Relaxed structures: Fm-3m MgO(100) on F-43m TiCoSb(110)

8 cells of MgO(100) on 3 of TiCoSb(110), with [011] along [001]; the film is strained by +4.7% and −1.3% in the plane and −0.8% along its normal. The learned potential PET-MAD placed the film on the substrate, for up to three pairs of terminations. DFT then relaxed up to 6 Å on each side of the interface, with the rest of the substrate held and the rest of the film rigid, and the same atoms of each slab alone.

The interface (33 Co, 72 Mg, 72 O, 33 Sb and 33 Ti atoms), relaxed in r2SCAN+rVV10:
243
Lattice="0 5.8395 0 -12.3875 0 0 0 0 53.76" pbc="T T F"
Sb -8.262 2.806 6.803
Sb -4.133 2.806 6.803
Sb -0.004 2.806 6.803
Co -10.327 4.296 7.149
Co -6.198 4.296 7.149
Co -2.069 4.296 7.149
Ti -8.26 5.751 7.115
Ti -4.13 5.751 7.115
Ti -0.001 5.751 7.115
Co -8.261 1.406 9.03
Co -4.132 1.406 9.03
Co -0.003 1.406 9.03
Ti -10.322 2.919 8.96
Ti -6.192 2.919 8.96
Ti -2.063 2.919 8.96
Sb -10.325 5.836 9.077
Sb -6.196 5.836 9.077
Sb -2.067 5.836 9.077
Sb -8.26 2.91 11.068
Sb -4.131 2.91 11.068
Sb -0.002 2.91 11.068
Co -10.325 4.369 11.119
Co -6.196 4.369 11.119
Co -2.066 4.369 11.119
Ti -12.386 5.83 11.107
Ti -8.257 5.83 11.107
Ti -4.128 5.83 11.107
Sb -10.323 0 13.143
Sb -6.194 0 13.143
Sb -2.065 0 13.143
Co -8.258 1.46 13.143
Co -4.129 1.46 13.143
Co 0 1.46 13.143
Ti -10.323 2.92 13.143
Ti -6.194 2.92 13.143
Ti -2.065 2.92 13.143
Ti -8.258 0 15.208
Ti -4.129 0 15.208
Ti 0 0 15.208
Sb -8.258 2.92 15.208
Sb -4.129 2.92 15.208
Sb 0 2.92 15.208
Co -10.323 4.38 15.208
Co -6.194 4.38 15.208
Co -2.065 4.38 15.208
Sb -10.323 0 17.272
Sb -6.194 0 17.272
Sb -2.065 0 17.272
Co -8.258 1.46 17.272
Co -4.129 1.46 17.272
Co 0 1.46 17.272
Ti -10.323 2.92 17.272
Ti -6.194 2.92 17.272
Ti -2.065 2.92 17.272
Ti -8.258 0 19.337
Ti -4.129 0 19.337
Ti 0 0 19.337
Sb -8.258 2.92 19.337
Sb -4.129 2.92 19.337
Sb 0 2.92 19.337
Co -10.323 4.38 19.337
Co -6.194 4.38 19.337
Co -2.065 4.38 19.337
Sb -10.323 0 21.401
Sb -6.194 0 21.401
Sb -2.065 0 21.401
Co -8.258 1.46 21.401
Co -4.129 1.46 21.401
Co 0 1.46 21.401
Ti -10.323 2.92 21.401
Ti -6.194 2.92 21.401
Ti -2.065 2.92 21.401
Ti -4.123 0.003 23.455
Ti -0.006 0.003 23.455
Sb -8.258 2.902 23.476
Sb -4.13 2.927 23.453
Sb 0.001 2.927 23.453
Co -10.319 4.384 23.474
Co -6.197 4.384 23.474
Co -2.065 4.384 23.452
Ti -8.258 5.816 23.487
Sb -10.396 0.033 25.538
Sb -6.121 0.033 25.538
Sb -2.065 0.03 25.506
Co -8.258 1.373 25.527
Co -4.106 1.448 25.471
Co -0.024 1.448 25.471
Ti -2.064 2.927 25.525
Ti -10.333 2.96 25.549
Ti -6.183 2.96 25.549
Co -2.065 4.314 27.418
Ti -8.258 5.751 27.446
Co -10.344 4.354 27.477
Co -6.172 4.354 27.477
Sb -12.377 2.764 27.609
Sb -8.258 2.797 27.608
Sb -4.14 2.764 27.609
Ti -3.99 5.661 27.811
Ti -0.14 5.661 27.811
O -3.695 5.754 29.882
O -0.435 5.754 29.882
Mg -2.065 1.455 30.243
Mg -2.065 4.212 30.219
Mg -11.286 1.424 30.288
Mg -5.232 1.424 30.288
Mg -11.286 4.236 30.319
Mg -5.232 4.236 30.319
O -9.776 5.745 30.305
O -6.741 5.745 30.305
Mg -8.259 1.409 30.35
Mg -8.259 4.259 30.375
O -9.807 2.832 30.475
O -6.71 2.832 30.475
O -3.602 2.834 30.472
O -0.528 2.834 30.472
O -11.378 1.34 32.426
O -5.14 1.34 32.426
O -2.065 1.315 32.38
Mg -3.615 2.834 32.429
Mg -0.515 2.834 32.429
O -11.379 4.327 32.43
O -5.139 4.327 32.43
O -2.065 4.355 32.381
Mg -9.802 5.755 32.416
Mg -6.716 5.755 32.416
O -8.259 1.36 32.466
Mg -9.804 2.83 32.459
Mg -6.714 2.83 32.459
O -8.259 4.304 32.47
Mg -3.619 5.754 32.46
Mg -0.511 5.754 32.46
Mg -11.354 1.369 34.51
Mg -8.259 1.366 34.514
Mg -5.164 1.369 34.51
Mg -2.065 1.371 34.51
O -9.82 2.834 34.52
O -6.698 2.834 34.52
O -3.6 2.834 34.502
O -0.53 2.834 34.502
Mg -11.353 4.3 34.511
Mg -8.259 4.303 34.514
Mg -5.164 4.3 34.511
Mg -2.065 4.299 34.508
O -9.814 5.754 34.525
O -6.703 5.754 34.525
O -3.606 5.755 34.525
O -0.524 5.755 34.525
O -11.356 1.374 36.594
O -8.259 1.374 36.594
O -5.162 1.374 36.594
O -2.065 1.374 36.594
Mg -9.807 2.834 36.594
Mg -6.71 2.834 36.594
Mg -3.613 2.834 36.594
Mg -0.516 2.834 36.594
O -11.356 4.294 36.594
O -8.259 4.294 36.594
O -5.162 4.294 36.594
O -2.065 4.294 36.594
Mg -9.807 5.754 36.594
Mg -6.71 5.754 36.594
Mg -3.613 5.754 36.594
Mg -0.516 5.754 36.594
Mg -11.356 1.374 38.67
Mg -8.259 1.374 38.67
Mg -5.162 1.374 38.67
Mg -2.065 1.374 38.67
O -9.807 2.834 38.67
O -6.71 2.834 38.67
O -3.613 2.834 38.67
O -0.516 2.834 38.67
Mg -11.356 4.294 38.67
Mg -8.259 4.294 38.67
Mg -5.162 4.294 38.67
Mg -2.065 4.294 38.67
O -9.807 5.754 38.67
O -6.71 5.754 38.67
O -3.613 5.754 38.67
O -0.516 5.754 38.67
O -11.356 1.374 40.746
O -8.259 1.374 40.746
O -5.162 1.374 40.746
O -2.065 1.374 40.746
Mg -9.807 2.834 40.746
Mg -6.71 2.834 40.746
Mg -3.613 2.834 40.746
Mg -0.516 2.834 40.746
O -11.356 4.294 40.746
O -8.259 4.294 40.746
O -5.162 4.294 40.746
O -2.065 4.294 40.746
Mg -9.807 5.754 40.746
Mg -6.71 5.754 40.746
Mg -3.613 5.754 40.746
Mg -0.516 5.754 40.746
Mg -11.359 1.374 42.825
Mg -8.262 1.374 42.825
Mg -5.165 1.374 42.825
Mg -2.068 1.374 42.825
O -9.809 2.834 42.809
O -6.712 2.834 42.809
O -3.615 2.834 42.809
O -0.518 2.834 42.809
Mg -11.359 4.294 42.825
Mg -8.262 4.294 42.825
Mg -5.165 4.294 42.825
Mg -2.068 4.294 42.825
O -9.809 5.754 42.809
O -6.712 5.754 42.809
O -3.615 5.754 42.809
O -0.518 5.754 42.809
O -11.358 1.374 44.883
O -8.261 1.374 44.883
O -5.164 1.374 44.883
O -2.067 1.374 44.883
Mg -9.809 2.835 44.901
Mg -6.712 2.835 44.901
Mg -3.615 2.835 44.901
Mg -0.519 2.835 44.901
O -11.358 4.294 44.883
O -8.261 4.294 44.883
O -5.164 4.294 44.883
O -2.067 4.294 44.883
Mg -9.809 5.754 44.901
Mg -6.712 5.754 44.901
Mg -3.615 5.754 44.901
Mg -0.519 5.754 44.901
Mg -11.358 1.374 46.968
Mg -8.261 1.374 46.968
Mg -5.164 1.374 46.968
Mg -2.067 1.374 46.968
O -9.809 2.834 46.989
O -6.712 2.834 46.989
O -3.615 2.834 46.989
O -0.518 2.834 46.989
Mg -11.358 4.294 46.968
Mg -8.261 4.294 46.968
Mg -5.164 4.294 46.968
Mg -2.067 4.294 46.968
O -9.809 5.754 46.989
O -6.712 5.754 46.989
O -3.615 5.754 46.989
O -0.518 5.754 46.989

The strained slab of Fm-3m MgO(100) alone (72 Mg and 72 O atoms), relaxed in r2SCAN+rVV10:
144
Lattice="0 5.8395 0 -12.3875 0 0 0 0 30.24" pbc="T T F"
Mg -11.354 1.397 6.826
Mg -8.257 1.397 6.826
Mg -5.16 1.397 6.826
Mg -2.063 1.397 6.826
O -9.806 2.857 6.783
O -6.709 2.857 6.783
O -3.612 2.857 6.783
O -0.515 2.857 6.783
Mg -11.354 4.317 6.826
Mg -8.257 4.317 6.826
Mg -5.16 4.316 6.826
Mg -2.064 4.316 6.826
O -9.806 5.776 6.783
O -6.709 5.776 6.783
O -3.612 5.776 6.783
O -0.515 5.776 6.783
O -11.354 1.397 8.889
O -8.257 1.397 8.889
O -5.16 1.397 8.889
O -2.063 1.397 8.889
Mg -9.806 2.857 8.882
Mg -6.709 2.857 8.882
Mg -3.612 2.857 8.882
Mg -0.515 2.857 8.882
O -11.354 4.316 8.889
O -8.257 4.316 8.889
O -5.16 4.316 8.889
O -2.063 4.316 8.889
Mg -9.806 5.776 8.882
Mg -6.709 5.776 8.882
Mg -3.612 5.776 8.882
Mg -0.515 5.776 8.882
Mg -11.354 1.397 10.966
Mg -8.257 1.397 10.966
Mg -5.16 1.397 10.966
Mg -2.063 1.397 10.966
O -9.806 2.857 10.965
O -6.709 2.857 10.965
O -3.612 2.857 10.965
O -0.515 2.857 10.965
Mg -11.354 4.316 10.966
Mg -8.257 4.317 10.966
Mg -5.16 4.316 10.966
Mg -2.063 4.316 10.966
O -9.806 5.776 10.965
O -6.709 5.776 10.965
O -3.612 5.776 10.965
O -0.515 5.776 10.965
O -11.354 1.397 13.044
O -8.257 1.397 13.044
O -5.16 1.397 13.044
O -2.063 1.397 13.044
Mg -9.805 2.857 13.044
Mg -6.709 2.857 13.044
Mg -3.612 2.857 13.044
Mg -0.515 2.857 13.044
O -11.354 4.316 13.044
O -8.257 4.316 13.044
O -5.16 4.316 13.044
O -2.063 4.316 13.044
Mg -9.805 5.776 13.044
Mg -6.709 5.776 13.044
Mg -3.612 5.776 13.044
Mg -0.515 5.776 13.044
Mg -11.354 1.397 15.121
Mg -8.257 1.397 15.121
Mg -5.16 1.397 15.121
Mg -2.063 1.397 15.121
O -9.805 2.857 15.121
O -6.709 2.857 15.121
O -3.612 2.857 15.121
O -0.515 2.857 15.121
Mg -11.354 4.316 15.121
Mg -8.257 4.316 15.121
Mg -5.16 4.316 15.121
Mg -2.063 4.316 15.121
O -9.805 5.776 15.121
O -6.709 5.776 15.121
O -3.612 5.776 15.121
O -0.515 5.776 15.121
O -11.354 1.397 17.197
O -8.257 1.397 17.197
O -5.16 1.397 17.197
O -2.063 1.397 17.197
Mg -9.805 2.857 17.197
Mg -6.709 2.857 17.197
Mg -3.612 2.857 17.197
Mg -0.515 2.857 17.197
O -11.354 4.316 17.197
O -8.257 4.316 17.197
O -5.16 4.316 17.197
O -2.063 4.316 17.197
Mg -9.805 5.776 17.197
Mg -6.709 5.776 17.197
Mg -3.612 5.776 17.197
Mg -0.515 5.776 17.197
Mg -11.357 1.396 19.275
Mg -8.26 1.396 19.275
Mg -5.163 1.396 19.275
Mg -2.066 1.396 19.275
O -9.807 2.856 19.26
O -6.71 2.856 19.26
O -3.613 2.856 19.26
O -0.516 2.856 19.26
Mg -11.357 4.316 19.275
Mg -8.26 4.316 19.275
Mg -5.163 4.316 19.275
Mg -2.066 4.316 19.275
O -9.807 5.776 19.26
O -6.71 5.776 19.26
O -3.613 5.776 19.26
O -0.516 5.776 19.26
O -11.356 1.396 21.334
O -8.259 1.396 21.334
O -5.163 1.396 21.334
O -2.066 1.396 21.334
O -11.356 4.316 21.334
O -8.259 4.316 21.334
O -5.163 4.316 21.334
O -2.066 4.316 21.334
Mg -9.807 2.857 21.352
Mg -6.711 2.857 21.352
Mg -3.614 2.857 21.352
Mg -0.517 2.857 21.352
Mg -9.807 5.777 21.352
Mg -6.711 5.777 21.352
Mg -3.614 5.777 21.352
Mg -0.517 5.777 21.352
Mg -11.356 1.397 23.419
Mg -8.259 1.397 23.419
Mg -5.162 1.397 23.419
Mg -2.066 1.397 23.419
O -9.807 2.857 23.44
O -6.71 2.857 23.44
O -3.613 2.857 23.44
O -0.516 2.857 23.44
Mg -11.356 4.316 23.419
Mg -8.259 4.316 23.419
Mg -5.162 4.316 23.419
Mg -2.066 4.316 23.419
O -9.807 5.777 23.44
O -6.71 5.777 23.44
O -3.613 5.777 23.44
O -0.516 5.777 23.44
